Relaxed structures: NiGe on Ga2AsP(001)

The contact is strained to fit the semiconductor's face, in one or more orientations, and the learned potential PET-MAD chose the terminations. DFT then relaxed each cell, with the semiconductor's middle held.

A periodic cell with two interfaces (As20Ga36Ge35Ni38P21), relaxed in r2SCAN:
150
Lattice="7.8608 0 0 0 7.8615 0 1.5558 -2.3659 42.3381" pbc="T T T"
As 3.93 1.965 1.39
As 7.861 1.965 1.39
As 3.93 5.896 1.39
As 7.861 5.896 1.39
Ga 1.965 1.965 2.83
Ga 5.896 1.965 2.83
Ga 1.965 5.896 2.83
Ga 5.896 5.896 2.83
P 1.965 0 4.172
P 5.896 0 4.172
P 1.965 3.931 4.172
P 5.896 3.931 4.172
Ga 3.93 0 5.513
Ga 7.861 0 5.513
Ga 3.93 3.931 5.513
Ga 7.861 3.931 5.513
As 3.922 1.96 6.933
As 7.888 1.963 6.939
As 3.934 5.89 6.957
As 7.861 5.899 6.954
Ga 5.903 1.969 8.327
Ga 1.981 1.944 8.402
Ga 1.965 5.891 8.397
Ga 5.9 5.885 8.402
P 5.958 0.035 9.68
P 1.904 3.912 9.725
P 5.849 3.884 9.704
P 2.047 -0.015 9.765
Ga 7.907 -0.104 11.037
Ga 3.864 3.909 11.038
Ga 4.063 0.07 11.091
Ga 7.785 3.78 11.077
As 7.738 5.767 12.468
As 4.237 5.912 12.494
As 3.817 2.051 12.597
As 7.888 1.777 12.665
Ni 2.05 5.783 13.185
Ni 2.004 1.962 14.141
Ni 6.015 5.726 14.108
Ge 6.028 0.312 14.304
Ge 5.26 3.33 14.339
Ni 3.717 -0.615 14.446
Ge 1.371 -0.352 14.479
Ni 7.606 3.276 14.533
P 1.826 4.15 14.525
Ni 7.486 -0.553 16.043
Ge 3.688 1.086 16.002
Ni 3.453 3.408 15.963
Ge 7.566 5.009 16.024
Ge 4.471 5.635 15.992
Ge 8.355 1.729 16.128
Ni 6.004 1.888 16.114
Ni 2.092 5.754 16.085
Ni 3.613 -0.637 17.711
Ge 5.14 3.496 17.741
Ge 1.288 -0.479 17.764
Ge 5.89 0.231 17.773
Ni 2.148 1.822 17.802
Ni 7.481 3.341 17.759
Ge 1.938 4.147 17.811
Ni 6.043 5.777 17.793
Ni 7.492 -0.572 19.475
Ge 3.726 1.008 19.469
Ge 8.324 1.737 19.483
Ni 6.002 1.897 19.469
Ni 3.542 3.348 19.491
Ge 7.634 4.957 19.483
Ge 4.393 5.656 19.484
Ni 2.075 5.818 19.485
Ni 3.597 -0.62 21.192
Ge 1.265 -0.463 21.204
Ge 5.902 0.238 21.188
Ni 2.121 1.833 21.188
Ni 7.52 3.32 21.199
Ge 5.188 3.464 21.205
Ge 1.97 4.16 21.203
Ni 6.049 5.771 21.188
Ni 7.478 -0.58 22.934
Ge 3.695 1.024 22.912
Ge 8.342 1.731 22.909
Ni 6.009 1.88 22.907
Ni 3.55 3.348 22.94
Ge 7.634 4.957 22.92
Ge 4.424 5.643 22.92
Ni 2.091 5.813 22.902
Ni 3.613 -0.639 24.621
Ge 1.302 -0.444 24.596
Ge 5.881 0.217 24.604
Ni 2.1 1.863 24.646
Ni 7.541 3.304 24.636
Ge 5.222 3.465 24.631
Ge 1.947 4.196 24.639
Ni 6.067 5.738 24.671
Ni 7.492 -0.588 26.225
Ge 3.677 1.019 26.324
Ni 6.008 1.856 26.344
Ni 3.553 3.373 26.289
Ge 8.334 1.803 26.443
Ge 7.687 4.898 26.425
Ge 4.388 5.685 26.42
Ni 2.065 5.857 26.381
Ge 1.251 -0.365 27.949
Ge 5.862 0.12 27.903
Ni 2.229 1.869 28.024
Ni 6.09 5.629 28.001
Ge 5.15 3.267 28.086
Ge 2.191 4.205 28.111
Ni 3.566 -0.448 28.352
Ni 7.628 3.357 28.366
Ni 7.407 -0.547 29.435
P 3.711 1.43 29.679
P 7.366 5.145 29.826
P 3.348 5.643 29.763
P 7.549 1.617 29.869
Ga 1.682 1.626 31.133
Ga 5.349 5.356 31.12
Ga 5.581 1.525 31.21
Ga 1.492 5.586 31.195
As 5.479 -0.496 32.567
As 1.556 -0.328 32.622
As 5.431 3.473 32.649
As 1.583 3.577 32.598
Ga 3.529 -0.422 34.037
Ga 7.436 -0.402 34.039
Ga 7.454 3.523 34.018
Ga 3.494 3.521 34.093
P 3.518 1.54 35.395
P 7.442 1.566 35.381
P 3.522 5.496 35.404
P 7.458 5.489 35.377
Ga 1.556 1.565 36.728
Ga 5.486 1.565 36.728
Ga 1.556 5.496 36.728
Ga 5.486 5.496 36.728
As 1.556 -0.4 38.167
As 5.486 -0.4 38.167
As 1.556 3.53 38.167
As 5.486 3.53 38.167
Ga 3.521 -0.4 39.607
Ga 7.451 -0.4 39.607
Ga 3.521 3.53 39.607
Ga 7.451 3.53 39.607
P 3.521 1.565 40.948
P 7.451 1.565 40.948
P 3.521 5.496 40.948
P 7.451 5.496 40.948
Ga 1.556 1.565 42.29
Ga 5.486 1.565 42.29
Ga 1.556 5.496 42.29
Ga 5.486 5.496 42.29

A periodic cell with two interfaces (As30Ga62Ge50Ni61P30), relaxed in r2SCAN:
233
Lattice="3.9304 7.8615 0 -7.8608 7.8615 0 0.9159 -1.6482 44.0267" pbc="T T T"
As 0 1.965 1.39
As -3.93 5.896 1.39
As 0 5.896 1.39
As -3.93 9.827 1.39
As 0 9.827 1.39
As -3.93 13.758 1.39
Ga -1.965 1.965 2.83
Ga -5.896 5.896 2.83
Ga -1.965 5.896 2.83
Ga 1.965 5.896 2.83
Ga -5.896 9.827 2.83
Ga -1.965 9.827 2.83
P -1.965 3.931 4.172
P 1.965 3.931 4.172
P -5.896 7.862 4.172
P -1.965 7.862 4.172
P 1.965 7.862 4.172
P -1.965 11.792 4.172
Ga 0 0 5.513
Ga -3.93 3.931 5.513
Ga 0 3.931 5.513
Ga -3.93 7.862 5.513
Ga 0 7.862 5.513
Ga -3.93 11.792 5.513
As -3.915 9.822 6.937
As -3.94 13.758 6.934
As 0 1.974 6.96
As -3.941 5.901 6.953
As -0.008 5.899 6.958
As 0.004 9.817 6.954
Ga -1.97 1.972 8.408
Ga -5.922 5.889 8.381
Ga -1.978 5.886 8.399
Ga 1.97 5.931 8.386
Ga -5.869 9.824 8.373
Ga -1.966 9.8 8.392
P 2.019 3.95 9.684
P -5.936 7.855 9.71
P -1.963 11.773 9.712
P -2.049 3.933 9.76
P -1.965 7.843 9.751
P 2.022 7.881 9.772
Ga 0.013 3.866 10.911
Ga -3.984 7.769 11.027
Ga 0.039 7.942 11.063
Ga -3.887 11.845 11.077
Ga 0.044 0.076 11.209
Ga -4.028 3.955 11.197
As 0.053 5.843 12.307
As -4.091 9.77 12.358
As -0.069 2.145 12.616
As -3.599 13.78 12.612
As -4.1 5.946 12.716
As 0.022 9.804 12.674
Ga -2.029 4.952 13.604
Ga 2.101 5.599 13.645
Ga -2.149 9.306 13.756
Ni -2.032 2.519 13.85
Ga -5.646 9.797 14.306
Ni -5.855 6.016 14.363
Ga 2.838 8.297 14.735
Ga -0.266 6.628 14.778
Ni 0.049 2.54 15.065
Ni -2.533 7.259 15.077
Ga -2.119 11.633 15.1
Ni 0.509 8.806 15.171
Ni -4.911 11.941 15.296
Ni -6.836 8.08 15.746
Ni -3.569 9.688 15.748
Ni -3.923 5.184 15.781
Ni -1.379 4.822 15.851
Ni 1.865 6.441 15.855
Ge -4.647 7.477 16.067
Ge -2.434 2.796 16.177
Ge -3.667 13.762 16.203
Ge 0.892 4.282 16.329
Ge -1.439 8.966 16.433
Ge 0.268 1.697 17.32
Ge -2.154 6.385 17.354
Ge 1.029 7.962 17.394
Ge -4.449 11.024 17.424
Ge -1.256 12.42 17.554
Ni 3.343 7.319 17.947
Ni -2.868 4.172 18.018
Ni 0.18 5.74 18.005
Ni -5.318 8.799 17.951
Ni -2.258 10.37 18.11
Ni -1.792 1.823 18.559
Ni 1.379 3.371 18.638
Ni -4.184 6.462 18.613
Ni -3.332 12.805 18.605
Ni -1.017 8.066 18.667
Ge 2.241 5.606 19.221
Ge -6.434 7.145 19.223
Ge -0.134 10.304 19.231
Ge -0.885 4.015 19.271
Ge -3.349 8.653 19.281
Ge 2.886 8.206 20.222
Ge -3.39 5.027 20.277
Ge -0.246 6.596 20.294
Ge -5.758 9.736 20.257
Ge -2.642 11.307 20.307
Ni -0.169 2.526 20.892
Ni -5.691 5.66 20.872
Ni -2.544 7.225 20.912
Ni 0.616 8.828 20.89
Ni -4.908 11.976 20.874
Ni 1.807 6.481 21.521
Ni -6.88 8.035 21.515
Ni -0.573 11.167 21.523
Ni -1.353 4.881 21.556
Ni -3.746 9.582 21.559
Ge 0.931 4.25 22.135
Ge -1.437 8.953 22.116
Ge -3.786 13.681 22.131
Ge -2.211 2.672 22.154
Ge -4.6 7.363 22.152
Ge 0.251 1.652 23.165
Ge -2.123 6.357 23.177
Ge 1.051 7.939 23.173
Ge -4.475 11.093 23.167
Ge -1.308 12.644 23.159
Ni -2.19 10.432 23.744
Ni -2.947 4.147 23.803
Ni 0.165 5.711 23.768
Ni 3.335 7.298 23.785
Ni -5.334 8.865 23.78
Ni -1.776 1.795 24.433
Ni 1.36 3.355 24.419
Ni -4.16 6.481 24.439
Ni -1.008 8.083 24.374
Ni -3.347 12.82 24.402
Ge 2.219 5.555 25.01
Ge -3.282 8.692 25.006
Ge -0.147 10.29 25.014
Ge -0.921 4.01 25.08
Ge -6.435 7.184 25.06
Ge -0.299 6.64 26.03
Ge -2.637 11.33 26.019
Ge -3.388 5.003 26.108
Ge 2.905 8.178 26.081
Ge -5.739 9.77 26.079
Ni 0.646 8.833 26.627
Ni -0.22 2.522 26.727
Ni 2.977 4.104 26.696
Ni -5.683 5.71 26.676
Ni -2.59 7.208 26.675
Ni 1.707 6.439 27.214
Ni -0.641 11.116 27.247
Ni -3.617 9.537 27.267
Ni 1.038 0.217 27.365
Ni -1.291 4.934 27.393
Ge 3.969 5.957 27.878
Ge -2.334 2.864 28
Ge 0.952 4.237 27.959
Ge -1.349 8.857 27.952
Ge -4.578 7.428 28.068
Ge -1.584 12.659 28.845
Ge 1.161 7.891 28.945
Ge 0.349 1.808 29.011
Ge -2.161 6.341 29.044
Ge -4.13 10.807 29.068
Ni 0.314 5.807 29.546
Ni -1.795 10.462 29.529
Ni 3.612 7.417 29.784
Ni -5.613 8.653 29.887
Ni -1.731 1.751 29.953
Ni -3.67 12.875 30.064
Ni 1.827 3.639 30.178
Ni -4.229 6.305 30.211
Ni -0.908 8.019 30.218
Ni -1.323 4.161 30.29
Ga -3.688 3.879 30.397
P 2.221 5.82 30.745
P -6.276 6.724 30.819
P -0.904 6.12 31.464
P -1.03 9.835 31.502
P -5.107 10.007 31.543
P -1.06 2.578 31.77
Ga -3.152 6.188 32.433
Ga 1.009 6.134 32.828
Ga -3.035 10.08 32.761
Ga 0.923 2.313 32.977
Ga 0.881 10.109 32.986
Ga -2.894 14.124 33.006
As -3.064 4.349 34.217
As -3.056 8.075 34.168
As -3.014 12.062 34.239
As 0.943 8.094 34.304
As 0.875 0.341 34.402
As 0.95 4.269 34.38
Ga -1.103 4.28 35.699
Ga -1.098 8.138 35.662
Ga -4.931 8.16 35.726
Ga -1.033 12.113 35.721
Ga 2.914 4.248 35.764
Ga 2.837 8.175 35.812
P -1.053 10.122 37.036
P -1.062 2.313 37.074
P -4.986 6.206 37.079
P -1.062 6.217 37.072
P 2.889 6.201 37.105
P -4.962 10.13 37.073
Ga 0.916 2.282 38.417
Ga -3.014 6.213 38.417
Ga 0.916 6.213 38.417
Ga -3.014 10.144 38.417
Ga 0.916 10.144 38.417
Ga -3.014 14.075 38.417
As 0.916 0.317 39.856
As -3.014 4.248 39.856
As 0.916 4.248 39.856
As -3.014 8.179 39.856
As 0.916 8.179 39.856
As -3.014 12.109 39.856
Ga -1.049 4.248 41.295
Ga 2.881 4.248 41.295
Ga -4.98 8.179 41.295
Ga -1.049 8.179 41.295
Ga 2.881 8.179 41.295
Ga -1.049 12.109 41.295
P -1.049 2.282 42.637
P -4.98 6.213 42.637
P -1.049 6.213 42.637
P 2.881 6.213 42.637
P -4.98 10.144 42.637
P -1.049 10.144 42.637
Ga -3.014 2.282 43.978
Ga 0.916 2.282 43.978
Ga -6.945 6.213 43.978
Ga -3.014 6.213 43.978
Ga 0.916 6.213 43.978
Ga -3.014 10.144 43.978

A periodic cell with two interfaces (As30Ga54Ge50Ni61P30), relaxed in r2SCAN:
225
Lattice="3.9304 7.8615 0 -7.8608 7.8615 0 -0.6186 3.2524 41.7532" pbc="T T T"
As 0 1.965 1.39
As -3.93 5.896 1.39
As 0 5.896 1.39
As -3.93 9.827 1.39
As 0 9.827 1.39
As -3.93 13.758 1.39
Ga -1.965 5.896 2.83
Ga 1.965 5.896 2.83
Ga -5.896 9.827 2.83
Ga -1.965 9.827 2.83
Ga 1.965 9.827 2.83
Ga -1.965 13.758 2.83
P -1.965 3.931 4.172
P -5.896 7.862 4.172
P -1.965 7.862 4.172
P 1.965 7.862 4.172
P -5.896 11.792 4.172
P -1.965 11.792 4.172
Ga 0 3.931 5.513
Ga -3.93 7.862 5.513
Ga 0 7.862 5.513
Ga -3.93 11.792 5.513
Ga 0 11.792 5.513
Ga -3.93 15.723 5.513
As -3.918 5.904 6.946
As -3.905 13.77 6.945
As 0.002 1.959 6.958
As 0.016 5.903 6.955
As -3.966 9.812 6.95
As -0.026 9.817 6.954
Ga -1.958 5.91 8.383
Ga 1.998 5.922 8.378
Ga -5.91 9.809 8.431
Ga -2.01 9.776 8.381
Ga 1.952 9.798 8.366
Ga -1.941 13.79 8.389
P -2.027 11.783 9.648
P -1.967 3.912 9.68
P -5.848 11.823 9.706
P -5.881 7.849 9.815
P -1.976 7.83 9.786
P 1.984 7.869 9.764
Ga -0.048 11.691 10.898
Ga 0.021 4.008 10.964
Ga 0.019 7.772 11.101
Ga -3.907 11.916 11.118
Ga -3.924 7.93 11.231
Ga -3.932 15.696 11.178
As -4.532 5.696 12.439
As -7.399 9.927 12.492
As -3.66 9.971 12.569
As -0.403 5.651 12.731
As 0.08 9.987 12.657
As -4.305 13.769 12.714
Ni -2.469 6.636 13.126
Ni 2.253 9.411 13.278
Ni 0.11 7.825 13.471
Ni -1.778 9.653 14.04
Ni -5.563 10.185 13.974
Ni -2.465 13.057 14.009
Ni 1.511 5.681 14.086
Ni 0.034 11.996 14.127
Ni -3.44 15.909 14.057
Ni -0.126 3.594 14.197
Ni -4.729 7.186 14.191
Ge 2.185 7.725 14.936
Ge -4.67 12.178 14.926
Ge -3.829 9.058 15.06
Ge 1.759 10.761 15.062
Ge -3.022 5.991 15.248
Ge -1.578 11.449 15.612
Ge -0.692 8.259 15.651
Ge -7.023 9.857 15.717
Ge 0.058 5.235 15.842
Ge -2.38 14.646 15.771
Ni -4.863 10.469 16.74
Ni -3.235 12.655 16.749
Ni -5.636 13.694 16.697
Ni -4.109 7.406 16.846
Ni 1.412 9.056 16.807
Ni -2.392 9.547 16.807
Ni 0.642 12.012 16.783
Ni -4.089 15.873 16.776
Ni -0.798 3.234 16.914
Ni -1.589 6.458 16.953
Ge -6.508 11.76 17.846
Ge -1.086 13.277 17.809
Ge 0.578 7.097 17.867
Ge -5.833 8.597 17.881
Ge -0.314 10.163 17.874
Ge -3.411 10.956 18.498
Ge -4.198 14.1 18.477
Ge -1.843 4.662 18.556
Ge -2.635 7.844 18.573
Ge 2.894 9.383 18.584
Ni -0.128 3.474 19.628
Ni 1.516 5.622 19.557
Ni -0.923 6.602 19.609
Ni -4.786 7.153 19.553
Ni 0.731 8.794 19.6
Ni -5.571 10.347 19.572
Ni -0.082 11.929 19.562
Ni -2.517 12.882 19.614
Ni -1.733 9.757 19.65
Ni -3.3 15.986 19.665
Ge -3.897 9.095 20.63
Ge -4.652 12.28 20.63
Ge -3.084 5.969 20.665
Ge 2.406 7.521 20.662
Ge 1.619 10.726 20.653
Ge 0.068 5.213 21.332
Ge -0.734 8.328 21.338
Ge -7.043 9.899 21.324
Ge -1.51 11.493 21.343
Ge -2.289 14.578 21.341
Ni 1.423 8.96 22.343
Ni -4.874 10.553 22.292
Ni -0.845 3.302 22.393
Ni -1.625 6.423 22.421
Ni -4.086 7.371 22.368
Ni -2.435 9.562 22.377
Ni 0.652 12.119 22.392
Ni -3.215 12.671 22.436
Ni -5.646 13.651 22.384
Ni -3.981 15.809 22.401
Ge -5.797 8.663 23.385
Ge -0.295 10.166 23.447
Ge 0.542 7.04 23.471
Ge -6.549 11.719 23.47
Ge -1.048 13.31 23.473
Ge -1.762 4.69 24.143
Ge -2.62 7.893 24.119
Ge 2.888 9.42 24.065
Ge -3.474 10.869 24.134
Ge -4.169 14.079 24.145
Ni -4.803 7.337 25.068
Ni 0.758 8.817 25.138
Ni -0.009 11.862 25.104
Ni -0.939 6.692 25.218
Ni -5.62 10.282 25.239
Ni -2.483 12.717 25.21
Ni -6.362 13.429 25.171
Ni -3.324 16.099 25.165
Ni -0.099 3.393 25.28
Ni -1.727 9.765 25.301
Ge -3.175 6.05 26.077
Ge 1.72 10.721 26.232
Ge -4.622 12.223 26.228
Ge -5.443 15.34 26.204
Ge -3.975 9.126 26.384
Ge -2.362 14.594 26.683
Ge -0.033 5.242 26.929
Ge -0.534 8.465 27.015
Ge -1.363 11.433 27.045
Ge -7.008 9.737 27.197
Ni -1.727 6.594 27.747
Ni 0.735 12.284 27.714
Ni -4.263 7.176 27.941
Ni 1.565 9.003 27.92
Ni -2.441 9.276 28.036
Ni -4.84 10.735 28.045
Ni -3.092 12.808 27.961
Ni -5.788 13.391 27.964
Ni -0.778 3.315 28.054
Ni -4.059 15.521 28.057
P -6.589 11.609 29.05
P -2.369 14.601 29.125
P 1.476 7.231 29.178
P 1.188 10.786 29.211
P -2.735 11.062 29.254
P -2.589 7.607 29.418
Ga -0.744 3.284 30.543
Ga -0.5 7.145 30.531
Ga -4.463 15.095 30.543
Ga -4.716 11.059 30.591
Ga -0.736 11.056 30.595
Ga -4.53 7.158 30.665
As -0.629 5.218 32.004
As -0.629 9.099 32.028
As -0.597 13.027 32.032
As -4.539 13.086 31.959
As -4.501 17.045 31.994
As -4.633 9.134 32.065
Ga 1.359 9.155 33.432
Ga -6.5 13.093 33.427
Ga -2.592 13.057 33.441
Ga -2.571 5.213 33.476
Ga -2.599 9.124 33.451
Ga -6.55 9.155 33.525
P -2.592 7.177 34.812
P 1.35 7.191 34.788
P -6.512 11.14 34.81
P -2.586 11.096 34.795
P 1.355 11.106 34.803
P -2.594 15.021 34.806
Ga -0.619 3.252 36.143
Ga -4.549 7.183 36.143
Ga -0.619 7.183 36.143
Ga -4.549 11.114 36.143
Ga -0.619 11.114 36.143
Ga -4.549 15.045 36.143
As -0.619 5.218 37.582
As -4.549 9.149 37.582
As -0.619 9.149 37.582
As -4.549 13.079 37.582
As -0.619 13.079 37.582
As -4.549 17.01 37.582
Ga -2.584 5.218 39.022
Ga -6.514 9.149 39.022
Ga -2.584 9.149 39.022
Ga 1.347 9.149 39.022
Ga -6.514 13.079 39.022
Ga -2.584 13.079 39.022
P -2.584 7.183 40.364
P 1.347 7.183 40.364
P -6.514 11.114 40.364
P -2.584 11.114 40.364
P 1.347 11.114 40.364
P -2.584 15.045 40.364
Ga -0.619 3.252 41.705
Ga -4.549 7.183 41.705
Ga -0.619 7.183 41.705
Ga -4.549 11.114 41.705
Ga -0.619 11.114 41.705
Ga -4.549 15.045 41.705

A periodic cell with two interfaces (As24Ga55Ge40Ni51P30), relaxed in r2SCAN:
200
Lattice="3.9304 3.9307 0 -11.7912 11.7922 0 0.9705 0.6776 37.8267" pbc="T T T"
As 0 1.965 1.39
As -3.93 5.896 1.39
As 0 5.896 1.39
As -7.861 9.827 1.39
As -3.93 9.827 1.39
As -7.861 13.758 1.39
Ga 1.965 1.965 2.83
Ga -1.965 5.896 2.83
Ga 1.965 5.896 2.83
Ga -5.896 9.827 2.83
Ga -1.965 9.827 2.83
Ga -5.896 13.758 2.83
P -1.965 3.931 4.172
P 1.965 3.931 4.172
P -5.896 7.862 4.172
P -1.965 7.861 4.172
P -9.826 11.792 4.172
P -5.896 11.792 4.172
Ga 0 3.931 5.513
Ga 3.93 3.931 5.513
Ga -3.93 7.861 5.513
Ga 0 7.861 5.513
Ga -7.861 11.792 5.513
Ga -3.93 11.792 5.513
As -7.811 9.836 6.934
As -3.939 9.849 6.937
As -7.85 13.748 6.938
As -0.091 1.97 6.982
As -3.853 5.858 6.965
As -0.022 5.894 6.995
Ga 1.943 1.989 8.303
Ga -1.94 9.71 8.303
Ga -5.855 13.754 8.298
Ga -5.878 9.909 8.431
Ga -1.923 5.894 8.548
Ga 1.868 5.911 8.543
P -5.74 7.799 9.458
P -9.871 11.846 9.67
P 1.746 3.837 9.781
P -2.055 7.887 9.823
P -1.999 3.911 10.029
P -5.914 11.58 10.244
Ni -5.542 13.731 10.571
Ga 3.843 4.406 10.697
Ga -3.66 11.856 10.785
Ga -4.062 4.662 10.975
Ga -0.056 3.305 11.474
Ga -4.537 7.958 11.479
Ga -7.331 10.23 11.74
Ga -9.203 12.817 11.768
Ni 2.221 3.416 12.102
Ni -2.262 7.915 12.097
Ni -4.876 10.363 12.218
Ni -0.048 5.669 12.282
Ni -6.913 12.56 12.284
Ni -2.159 3.917 12.466
Ni 0.375 1.353 12.826
Ni -4.318 6 12.862
Ni -6.555 8.265 12.959
Ni -9.169 10.779 13.045
Ge -7.543 14.664 13.324
Ge 1.946 5.414 13.379
Ge -2.76 9.887 13.352
Ge -0.417 7.585 13.535
Ge -5 12.323 13.556
Ge 1.591 2.656 14.346
Ge -0.857 4.852 14.305
Ge -3.044 7.249 14.334
Ge -5.415 9.591 14.444
Ge -7.827 11.976 14.464
Ni -0.743 2.535 15.034
Ni -3.127 4.93 15.039
Ni -5.396 7.132 15.022
Ni -10.309 12.061 14.988
Ni -7.769 9.618 15.08
Ni -8.258 13.987 15.645
Ni 1.109 4.581 15.673
Ni -1.117 6.8 15.73
Ni -3.45 9.167 15.688
Ni -5.839 11.564 15.754
Ge -5.863 14.001 16.247
Ge 3.507 4.536 16.342
Ge -3.424 11.559 16.29
Ge 1.241 6.901 16.387
Ge -1.116 9.174 16.397
Ge -9.498 12.766 17.229
Ge -0.055 3.315 17.294
Ge -2.353 5.601 17.316
Ge -4.674 7.933 17.271
Ge -7.082 10.342 17.277
Ni -4.673 10.326 17.823
Ni -7.098 12.756 17.8
Ni 2.288 3.35 17.902
Ni -2.309 7.947 17.95
Ni 0.003 5.662 17.963
Ni -6.672 8.367 18.522
Ni -9.068 10.77 18.5
Ni 0.349 1.367 18.612
Ni -1.963 3.683 18.693
Ni -4.28 5.995 18.67
Ge -5.121 12.313 19.082
Ge -7.524 14.676 19.132
Ge -2.747 9.934 19.18
Ge 1.942 5.279 19.328
Ge -0.378 7.582 19.357
Ge -5.448 9.625 20.029
Ge -7.805 11.985 20.014
Ge 1.589 2.566 20.171
Ge -3.094 7.25 20.224
Ge -0.746 4.888 20.271
Ni -10.184 11.934 20.647
Ni -5.512 7.278 20.733
Ni -7.813 9.578 20.667
Ni -0.8 2.53 21.023
Ni -3.114 4.849 21.013
Ni -5.862 11.574 21.331
Ni -3.506 9.343 21.395
Ni -8.127 13.94 21.372
Ni 1.269 4.534 21.527
Ni -1.131 6.891 21.553
Ge -5.834 13.885 22.001
Ge -3.552 11.586 22.1
Ge 3.637 4.398 22.206
Ge -1.275 9.183 22.25
Ge 1.097 6.794 22.507
Ge -9.253 12.492 22.744
Ni -1.073 4.54 22.764
Ge -4.869 8.27 22.857
Ge -7.095 10.371 22.905
Ge -2.73 6.212 23.15
Ge 0.691 3.079 23.26
Ni -6.972 12.637 23.641
Ni -4.88 10.5 23.799
Ni 2.941 2.796 23.925
Ni -0.671 6.559 24.113
Ni -9.016 10.655 24.211
Ni 0.857 1.009 24.333
Ni -4.69 6.507 24.291
Ni -6.869 8.446 24.275
Ni -1.313 2.659 24.367
P -5.064 12.474 25.019
P -1.028 4.685 25.201
P -0.94 8.444 25.217
P 2.811 4.571 25.288
P -4.866 8.626 25.28
P -8.818 12.634 25.278
Ga -2.97 4.61 26.594
Ga -2.833 8.502 26.615
Ga -6.818 12.485 26.646
Ga 0.86 0.705 26.734
Ga 0.878 4.63 26.653
Ga -6.93 8.53 26.666
As 0.944 2.676 28.125
As -2.958 6.559 28.082
As 0.966 6.593 28.091
As -6.914 10.506 28.069
As -2.968 10.48 28.059
As -6.878 14.438 28.094
Ga -4.923 6.577 29.514
Ga -0.999 6.584 29.526
Ga -8.854 10.515 29.544
Ga -4.927 10.49 29.509
Ga -8.861 14.439 29.528
Ga -1.02 2.648 29.551
P -0.999 4.62 30.882
P 2.937 4.608 30.88
P -4.93 8.537 30.868
P -0.998 8.547 30.874
P -8.855 12.477 30.878
P -4.925 12.461 30.862
Ga -2.96 4.608 32.217
Ga 0.971 4.608 32.217
Ga -6.89 8.539 32.217
Ga -2.96 8.539 32.217
Ga -10.821 12.47 32.217
Ga -6.89 12.47 32.217
As 0.971 2.643 33.656
As -2.96 6.574 33.656
As 0.971 6.574 33.656
As -6.89 10.504 33.656
As -2.96 10.504 33.656
As -6.89 14.435 33.656
Ga -0.995 2.643 35.095
Ga -4.925 6.574 35.095
Ga -0.995 6.574 35.095
Ga -8.855 10.504 35.095
Ga -4.925 10.504 35.095
Ga -8.855 14.435 35.095
P -0.995 4.608 36.437
P 2.936 4.608 36.437
P -4.925 8.539 36.437
P -0.995 8.539 36.437
P -8.855 12.47 36.437
P -4.925 12.47 36.437
Ga 0.971 0.678 37.778
Ga -2.96 4.608 37.778
Ga 0.971 4.608 37.778
Ga -6.89 8.539 37.778
Ga -2.96 8.539 37.778
Ga -6.89 12.47 37.778
